Relaxed structures from a DFT study of CH3CH2CH2 adsorbed on Rh(211)

They can include metastable forms and reference structures, such as a clean host or a free molecule. Learned potentials proposed many of the starting structures, and made any amorphous part.

A slab (C3H7Rh72), relaxed in rev-vdW-DF2 with the first 36 atoms held:
82
Lattice="10.4379 0 0 -2.0876 10.227 0 0 0 25" pbc="T T F"
Rh 9.394 0.852 6
Rh 7.307 2.557 6
Rh 5.219 4.261 6
Rh 3.131 5.966 6
Rh 1.044 7.67 6
Rh -1.044 9.375 6
Rh 3.479 0 6.778
Rh 1.392 1.704 6.778
Rh -0.696 3.409 6.778
Rh 7.654 5.114 6.778
Rh 5.567 6.818 6.778
Rh 3.479 8.523 6.778
Rh 5.915 0.852 7.556
Rh 3.827 2.557 7.556
Rh 1.74 4.261 7.556
Rh -0.348 5.966 7.556
Rh 8.002 7.67 7.556
Rh 5.915 9.375 7.556
Rh 0 0 8.334
Rh 8.35 1.704 8.334
Rh 6.263 3.409 8.334
Rh 4.175 5.114 8.334
Rh 2.088 6.818 8.334
Rh 0 8.523 8.334
Rh 2.436 0.852 9.112
Rh 0.348 2.557 9.112
Rh 8.698 4.261 9.112
Rh 6.611 5.966 9.112
Rh 4.523 7.67 9.112
Rh 2.436 9.375 9.112
Rh 6.959 0 9.89
Rh 4.871 1.704 9.89
Rh 2.783 3.409 9.89
Rh 0.696 5.114 9.89
Rh -1.392 6.818 9.89
Rh 6.959 8.523 9.89
Rh 9.381 0.838 10.657
Rh 7.295 2.543 10.657
Rh 5.208 4.246 10.655
Rh 3.123 5.952 10.654
Rh 1.032 7.659 10.652
Rh -1.059 9.363 10.656
Rh 1.368 1.684 11.398
Rh 9.724 3.387 11.398
Rh 7.634 5.091 11.396
Rh 5.552 6.793 11.396
Rh 3.461 8.497 11.398
Rh 1.372 10.209 11.395
Rh 5.913 0.851 12.177
Rh 3.817 2.561 12.18
Rh 1.742 4.267 12.177
Rh -0.343 5.963 12.183
Rh 8.016 7.656 12.206
Rh 5.921 9.367 12.183
Rh 0 0.001 13.04
Rh 8.347 1.7 13.042
Rh 6.258 3.406 13.044
Rh 4.172 5.114 13.04
Rh 2.088 6.814 13.027
Rh 0.008 8.536 13.021
Rh 2.426 0.85 13.697
Rh 0.339 2.557 13.701
Rh 8.669 4.232 13.687
Rh 6.592 5.954 13.694
Rh 4.515 7.663 13.696
Rh 2.427 9.371 13.694
Rh 4.832 1.664 14.414
Rh 2.744 3.376 14.416
Rh 9.023 6.795 14.445
Rh 6.917 8.478 14.418
Rh 4.832 10.185 14.415
Rh 0.621 5.096 14.458
H 2.839 6.234 16.089
H 1.06 8.014 16.065
C -0.015 6.141 16.171
H -1.092 6.572 16.291
C 0.973 7.15 16.748
H -0.105 5.225 16.792
C 2.355 6.563 17.025
H 3.011 7.311 17.495
H 2.293 5.692 17.697
H 0.549 7.549 17.691

A slab (C3H7Rh72), relaxed in rev-vdW-DF2 with the first 36 atoms held:
82
Lattice="10.4379 0 0 -2.0876 10.227 0 0 0 25" pbc="T T F"
Rh 9.394 0.852 6
Rh 7.307 2.557 6
Rh 5.219 4.261 6
Rh 3.131 5.966 6
Rh 1.044 7.67 6
Rh -1.044 9.375 6
Rh 3.479 0 6.778
Rh 1.392 1.704 6.778
Rh -0.696 3.409 6.778
Rh 7.654 5.114 6.778
Rh 5.567 6.818 6.778
Rh 3.479 8.523 6.778
Rh 5.915 0.852 7.556
Rh 3.827 2.557 7.556
Rh 1.74 4.261 7.556
Rh -0.348 5.966 7.556
Rh 8.002 7.67 7.556
Rh 5.915 9.375 7.556
Rh 0 0 8.334
Rh 8.35 1.704 8.334
Rh 6.263 3.409 8.334
Rh 4.175 5.114 8.334
Rh 2.088 6.818 8.334
Rh 0 8.523 8.334
Rh 2.436 0.852 9.112
Rh 0.348 2.557 9.112
Rh 8.698 4.261 9.112
Rh 6.611 5.966 9.112
Rh 4.523 7.67 9.112
Rh 2.436 9.375 9.112
Rh 6.959 0 9.89
Rh 4.871 1.704 9.89
Rh 2.783 3.409 9.89
Rh 0.696 5.114 9.89
Rh -1.392 6.818 9.89
Rh 6.959 8.523 9.89
Rh 9.385 0.838 10.655
Rh 7.293 2.543 10.657
Rh 5.205 4.247 10.656
Rh 3.12 5.953 10.658
Rh 1.034 7.657 10.658
Rh -1.053 9.36 10.654
Rh 1.377 1.68 11.394
Rh 9.722 3.383 11.394
Rh 7.636 5.093 11.393
Rh 5.547 6.794 11.396
Rh 3.461 8.503 11.399
Rh 1.374 10.203 11.397
Rh 5.913 0.86 12.194
Rh 3.835 2.545 12.193
Rh 1.741 4.257 12.176
Rh -0.347 5.962 12.175
Rh 7.997 7.669 12.179
Rh 5.922 9.378 12.178
Rh 0.003 0 13.035
Rh 8.343 1.696 13.033
Rh 6.268 3.418 13.031
Rh 4.177 5.111 13.041
Rh 2.086 6.814 13.043
Rh -0.003 8.518 13.042
Rh 2.418 0.84 13.691
Rh 0.334 2.546 13.69
Rh 8.693 4.25 13.691
Rh 6.605 5.953 13.694
Rh 4.518 7.654 13.701
Rh 2.421 9.357 13.699
Rh 4.829 1.683 14.44
Rh 2.73 3.371 14.409
Rh 0.658 5.066 14.415
Rh 9.015 6.767 14.412
Rh 6.937 8.472 14.412
Rh 4.831 10.153 14.44
H 7.942 1.625 16.112
C 7.564 0.602 16.285
H 4.611 1.054 16.307
H 6.333 10.184 16.554
H 5.66 2.512 16.754
C 5.311 1.514 17.071
C 6.474 0.565 17.344
H 4.008 9.765 17.481
H 4.655 1.655 17.944
H 6.936 0.848 18.311

A slab (C3H7Rh72), relaxed in rev-vdW-DF2 with the first 36 atoms held:
82
Lattice="10.4379 0 0 -2.0876 10.227 0 0 0 25" pbc="T T F"
Rh 9.394 0.852 6
Rh 7.307 2.557 6
Rh 5.219 4.261 6
Rh 3.131 5.966 6
Rh 1.044 7.67 6
Rh -1.044 9.375 6
Rh 3.479 0 6.778
Rh 1.392 1.704 6.778
Rh -0.696 3.409 6.778
Rh 7.654 5.114 6.778
Rh 5.567 6.818 6.778
Rh 3.479 8.523 6.778
Rh 5.915 0.852 7.556
Rh 3.827 2.557 7.556
Rh 1.74 4.261 7.556
Rh -0.348 5.966 7.556
Rh 8.002 7.67 7.556
Rh 5.915 9.375 7.556
Rh 0 0 8.334
Rh 8.35 1.704 8.334
Rh 6.263 3.409 8.334
Rh 4.175 5.114 8.334
Rh 2.088 6.818 8.334
Rh 0 8.523 8.334
Rh 2.436 0.852 9.112
Rh 0.348 2.557 9.112
Rh 8.698 4.261 9.112
Rh 6.611 5.966 9.112
Rh 4.523 7.67 9.112
Rh 2.436 9.375 9.112
Rh 6.959 0 9.89
Rh 4.871 1.704 9.89
Rh 2.783 3.409 9.89
Rh 0.696 5.114 9.89
Rh -1.392 6.818 9.89
Rh 6.959 8.523 9.89
Rh 9.382 0.841 10.653
Rh 7.291 2.545 10.656
Rh 5.206 4.247 10.657
Rh 3.119 5.952 10.657
Rh 1.032 7.655 10.656
Rh -1.053 9.361 10.654
Rh 1.373 1.679 11.398
Rh 9.722 3.39 11.396
Rh 7.631 5.093 11.398
Rh 5.548 6.795 11.398
Rh 3.459 8.5 11.397
Rh 1.376 10.202 11.396
Rh 5.928 0.838 12.205
Rh 3.833 2.549 12.183
Rh 1.738 4.26 12.177
Rh -0.359 5.97 12.18
Rh 8.005 7.675 12.177
Rh 5.919 9.371 12.183
Rh 8.357 1.717 13.021
Rh 6.263 3.41 13.04
Rh 4.172 5.109 13.042
Rh 2.082 6.815 13.044
Rh -0.004 8.522 13.04
Rh -2.087 10.222 13.028
Rh 2.427 0.845 13.695
Rh 0.339 2.553 13.694
Rh 8.689 4.259 13.697
Rh 6.601 5.965 13.7
Rh 4.494 7.64 13.686
Rh 2.416 9.363 13.694
Rh 4.829 1.66 14.417
Rh 2.744 3.367 14.415
Rh 0.656 5.074 14.414
Rh 9.004 6.786 14.416
Rh 4.845 10.206 14.444
Rh 6.884 8.503 14.46
H 9.491 1.131 16.011
C 6.239 9.543 16.164
H 5.18 10.019 16.293
C 9.355 0.296 16.719
H 6.121 8.639 16.796
H 8.245 10.016 16.788
H 7.997 1.398 18.021
C 8.948 0.847 18.09
H 9.712 1.539 18.473
H 8.819 0.039 18.826

A slab (C3H7Rh72), relaxed in rev-vdW-DF2 with the first 36 atoms held:
82
Lattice="10.4379 0 0 -2.0876 10.227 0 0 0 25" pbc="T T F"
Rh 9.394 0.852 6
Rh 7.307 2.557 6
Rh 5.219 4.261 6
Rh 3.131 5.966 6
Rh 1.044 7.67 6
Rh -1.044 9.375 6
Rh 3.479 0 6.778
Rh 1.392 1.704 6.778
Rh -0.696 3.409 6.778
Rh 7.654 5.114 6.778
Rh 5.567 6.818 6.778
Rh 3.479 8.523 6.778
Rh 5.915 0.852 7.556
Rh 3.827 2.557 7.556
Rh 1.74 4.261 7.556
Rh -0.348 5.966 7.556
Rh 8.002 7.67 7.556
Rh 5.915 9.375 7.556
Rh 0 0 8.334
Rh 8.35 1.704 8.334
Rh 6.263 3.409 8.334
Rh 4.175 5.114 8.334
Rh 2.088 6.818 8.334
Rh 0 8.523 8.334
Rh 2.436 0.852 9.112
Rh 0.348 2.557 9.112
Rh 8.698 4.261 9.112
Rh 6.611 5.966 9.112
Rh 4.523 7.67 9.112
Rh 2.436 9.375 9.112
Rh 6.959 0 9.89
Rh 4.871 1.704 9.89
Rh 2.783 3.409 9.89
Rh 0.696 5.114 9.89
Rh -1.392 6.818 9.89
Rh 6.959 8.523 9.89
Rh 9.385 0.838 10.654
Rh 7.295 2.546 10.653
Rh 5.203 4.249 10.655
Rh 3.118 5.951 10.657
Rh 1.032 7.656 10.657
Rh -1.055 9.36 10.656
Rh 1.376 1.68 11.396
Rh 9.723 3.384 11.398
Rh 7.634 5.095 11.396
Rh 5.543 6.798 11.398
Rh 3.461 8.5 11.398
Rh 1.371 10.204 11.397
Rh 5.919 0.849 12.183
Rh 3.84 2.542 12.205
Rh 1.746 4.254 12.183
Rh -0.35 5.964 12.177
Rh 7.992 7.674 12.18
Rh 5.918 9.38 12.177
Rh 10.434 0 13.041
Rh 8.351 1.7 13.028
Rh 6.27 3.422 13.02
Rh 4.175 5.115 13.04
Rh 2.084 6.814 13.042
Rh -0.005 8.52 13.044
Rh 2.416 0.84 13.694
Rh 0.34 2.55 13.695
Rh 8.69 4.258 13.694
Rh 6.602 5.964 13.697
Rh 4.513 7.67 13.701
Rh 2.406 9.345 13.687
Rh 4.846 1.685 14.444
Rh 2.742 3.365 14.417
Rh 0.657 5.071 14.415
Rh 9.006 6.778 14.414
Rh 6.916 8.49 14.416
Rh 4.796 10.208 14.461
H 7.441 2.824 15.99
C 6.249 1.029 16.163
H 5.196 1.519 16.288
C 7.287 2.002 16.711
H 6.118 0.131 16.802
H 8.256 1.482 16.796
H 5.939 3.148 17.986
C 6.881 2.583 18.07
H 7.653 3.269 18.446
H 6.735 1.789 18.818

A slab (C3H7Rh72), relaxed in rev-vdW-DF2 with the first 36 atoms held:
82
Lattice="10.4379 0 0 -2.0876 10.227 0 0 0 25" pbc="T T F"
Rh 9.394 0.852 6
Rh 7.307 2.557 6
Rh 5.219 4.261 6
Rh 3.131 5.966 6
Rh 1.044 7.67 6
Rh -1.044 9.375 6
Rh 3.479 0 6.778
Rh 1.392 1.704 6.778
Rh -0.696 3.409 6.778
Rh 7.654 5.114 6.778
Rh 5.567 6.818 6.778
Rh 3.479 8.523 6.778
Rh 5.915 0.852 7.556
Rh 3.827 2.557 7.556
Rh 1.74 4.261 7.556
Rh -0.348 5.966 7.556
Rh 8.002 7.67 7.556
Rh 5.915 9.375 7.556
Rh 0 0 8.334
Rh 8.35 1.704 8.334
Rh 6.263 3.409 8.334
Rh 4.175 5.114 8.334
Rh 2.088 6.818 8.334
Rh 0 8.523 8.334
Rh 2.436 0.852 9.112
Rh 0.348 2.557 9.112
Rh 8.698 4.261 9.112
Rh 6.611 5.966 9.112
Rh 4.523 7.67 9.112
Rh 2.436 9.375 9.112
Rh 6.959 0 9.89
Rh 4.871 1.704 9.89
Rh 2.783 3.409 9.89
Rh 0.696 5.114 9.89
Rh -1.392 6.818 9.89
Rh 6.959 8.523 9.89
Rh 9.384 0.837 10.657
Rh 7.294 2.545 10.657
Rh 5.204 4.248 10.657
Rh 3.12 5.952 10.658
Rh 1.033 7.657 10.658
Rh -1.055 9.36 10.655
Rh 1.375 1.682 11.395
Rh 9.721 3.382 11.397
Rh 7.636 5.094 11.394
Rh 5.545 6.796 11.399
Rh 3.462 8.501 11.396
Rh 1.371 10.203 11.397
Rh 5.915 0.855 12.178
Rh 3.837 2.541 12.199
Rh 1.741 4.258 12.18
Rh -0.349 5.963 12.176
Rh 7.994 7.672 12.179
Rh 5.921 9.379 12.177
Rh 10.436 0 13.04
Rh 8.339 1.692 13.042
Rh 6.269 3.418 13.03
Rh 4.176 5.115 13.042
Rh 2.085 6.814 13.042
Rh -0.003 8.521 13.045
Rh 2.415 0.842 13.693
Rh 0.334 2.548 13.693
Rh 8.69 4.254 13.693
Rh 6.603 5.956 13.695
Rh 4.518 7.669 13.702
Rh 2.415 9.355 13.689
Rh 4.837 1.689 14.432
Rh 2.732 3.37 14.412
Rh 0.655 5.071 14.416
Rh 9.011 6.773 14.412
Rh 6.934 8.48 14.415
Rh 4.789 10.181 14.463
C 6.939 0.667 16.401
H 7.655 1.504 16.368
H 5.006 1.794 16.353
H 2.425 9.458 16.549
H 5.298 10.038 16.94
C 5.607 1.058 17.005
C 2.624 10.119 17.408
H 3.745 0.24 17.798
H 5.787 1.72 17.875
H 3.118 9.518 18.188
